Relaxed structures: Ni3Sn4 with Pd on 2 of 9 Ni sites and Al on 2 of 12 Sn sites

The cell and atoms relaxed within their starting symmetry. The learned potential PET-MAD chose the sites of any additives.

The crystal (Al2Ni7Pd2Sn10), relaxed in r2SCAN:
{"group": "P-1", "cell": {"a": 6.556, "b": 7.226, "c": 8.668, "alpha": 74.06, "beta": 72.6, "gamma": 77.86}, "sites": [["Al", "2i", 0.3609, 0.4615, 0.9193], ["Ni", "1a", 0, 0, 0], ["Ni", "2i", 0.0104, 0.3341, 0.1014], ["Ni", "2i", 0.3328, 0.3446, 0.221], ["Ni", "2i", 0.3437, 0.9959, 0.4353], ["Pd", "2i", 0.3456, 0.6671, 0.3168], ["Sn", "2i", 0.0199, 0.6519, 0.1908], ["Sn", "2i", 0.0334, 0.7792, 0.5723], ["Sn", "2i", 0.298, 0.8806, 0.7694], ["Sn", "2i", 0.3029, 0.0323, 0.1246], ["Sn", "2i", 0.357, 0.3143, 0.5305]]}
